Relaxed structures: Ag(111) on ZnTiO3(10−14) (ilmenite structure)

The metal film is strained to fit the substrate, and the learned potential PET-MAD placed it. DFT then relaxed the substrate's upper half and the film's two nearest planes, with the rest of the film rigid.

The substrate's slab alone (48 O, 16 Ti and 16 Zn atoms), relaxed in r2SCAN+rVV10:
80
Lattice="-2.8452 4.1839 0 -12.3048 -8.3677 0 0 0 30.5934" pbc="T T F"
O -12.955 -4.591 5.5
O -6.802 -0.407 5.5
O -10.509 -6.246 6.19
O -4.356 -2.062 6.19
O -9.512 -1.215 6.198
O -3.359 2.969 6.198
Ti -14.453 -4.013 6.454
Ti -8.301 0.171 6.454
Zn -11.468 -1.832 6.655
Zn -5.315 2.352 6.655
Ti -11.852 -5.19 6.8
Ti -5.7 -1.007 6.8
O -12.923 -6.884 7.012
Zn -8.736 -2.823 7.048
O -6.77 -2.7 7.012
Zn -2.583 1.361 7.048
O -10.775 -3.585 7.207
O -4.623 0.599 7.207
O -13.549 -4.4 7.992
O -7.396 -0.216 7.992
O -8.632 -4.707 8.17
O -2.479 -0.523 8.17
O -11.32 -5.554 8.869
O -5.168 -1.37 8.869
O -9.208 -2.211 8.982
O -3.055 1.973 8.982
Ti -10.333 -4.007 9.166
Ti -4.18 0.177 9.166
Zn -13.379 -6.072 9.307
Zn -7.227 -1.888 9.307
Zn -13.509 -3.128 9.562
Zn -7.356 1.056 9.562
Ti -10.485 -1.034 9.673
Ti -4.332 3.15 9.673
O -11.561 -2.799 9.889
O -5.409 1.385 9.889
O -6.612 -3.672 9.955
O -0.46 0.512 9.955
O -9.285 -4.438 10.688
O -3.132 -0.254 10.688
O -13.393 -4.826 10.913
O -7.241 -0.642 10.913
O -9.921 -1.447 11.619
O -3.769 2.737 11.619
O -11.132 -6.493 11.696
O -4.98 -2.309 11.696
Ti -12.204 -8.265 11.91
Ti -6.052 -4.082 11.91
Zn -9.183 -6.172 12.02
Zn -3.03 -1.988 12.02
Zn -9.31 -3.233 12.266
Zn -3.158 0.951 12.266
Ti -12.353 -5.287 12.426
Ti -6.2 -1.104 12.426
O -7.332 -2.9 12.594
O -1.18 1.284 12.594
O -11.364 -3.738 12.718
O -5.212 0.445 12.718
O -14.065 -4.59 13.418
O -7.912 -0.406 13.418
O -9.14 -4.896 13.589
O -2.987 -0.712 13.589
O -11.916 -5.71 14.378
O -5.763 -1.526 14.378
Zn -7.805 -2.289 14.531
Zn -1.652 1.895 14.531
O -9.769 -2.41 14.578
O -3.616 1.774 14.578
Ti -10.838 -4.102 14.785
Ti -4.685 0.082 14.785
Zn -11.226 -7.464 14.933
Zn -5.073 -3.28 14.933
Ti -8.237 -5.281 15.129
Ti -2.085 -1.097 15.129
O -7.028 -3.894 15.386
O -12.184 -3.05 15.395
O -0.875 0.29 15.386
O -6.032 1.133 15.395
O -9.736 -4.705 16.084
O -3.583 -0.521 16.084

The strained film alone (40 Ag atoms), relaxed in r2SCAN+rVV10:
40
Lattice="-2.8452 4.1839 0 -12.3048 -8.3677 0 0 0 30.5934" pbc="T T F"
Ag -12.381 -6.259 18.462
Ag -9.92 -4.585 18.462
Ag -12.573 -3.33 18.462
Ag -7.459 -2.911 18.462
Ag -10.112 -1.656 18.462
Ag -4.998 -1.238 18.462
Ag -7.651 0.017 18.462
Ag -2.537 0.436 18.462
Ag -5.19 1.691 18.462
Ag -2.729 3.364 18.462
Ag -10.685 -6.105 20.759
Ag -13.338 -4.85 20.759
Ag -8.224 -4.431 20.759
Ag -10.877 -3.176 20.759
Ag -5.763 -2.758 20.759
Ag -8.416 -1.503 20.759
Ag -3.302 -1.084 20.759
Ag -5.955 0.171 20.759
Ag -0.841 0.589 20.759
Ag -3.494 1.845 20.759
Ag -11.454 -7.616 23.06
Ag -8.993 -5.942 23.06
Ag -11.646 -4.687 23.06
Ag -6.532 -4.269 23.06
Ag -9.185 -3.013 23.06
Ag -4.071 -2.595 23.06
Ag -6.724 -1.34 23.06
Ag -1.61 -0.921 23.06
Ag -4.263 0.334 23.06
Ag -1.802 2.007 23.06
Ag -12.402 -6.221 25.413
Ag -9.941 -4.547 25.413
Ag -12.594 -3.292 25.413
Ag -7.48 -2.874 25.413
Ag -10.133 -1.619 25.413
Ag -5.019 -1.2 25.413
Ag -7.672 0.055 25.413
Ag -2.558 0.473 25.413
Ag -5.211 1.728 25.413
Ag -2.75 3.402 25.413
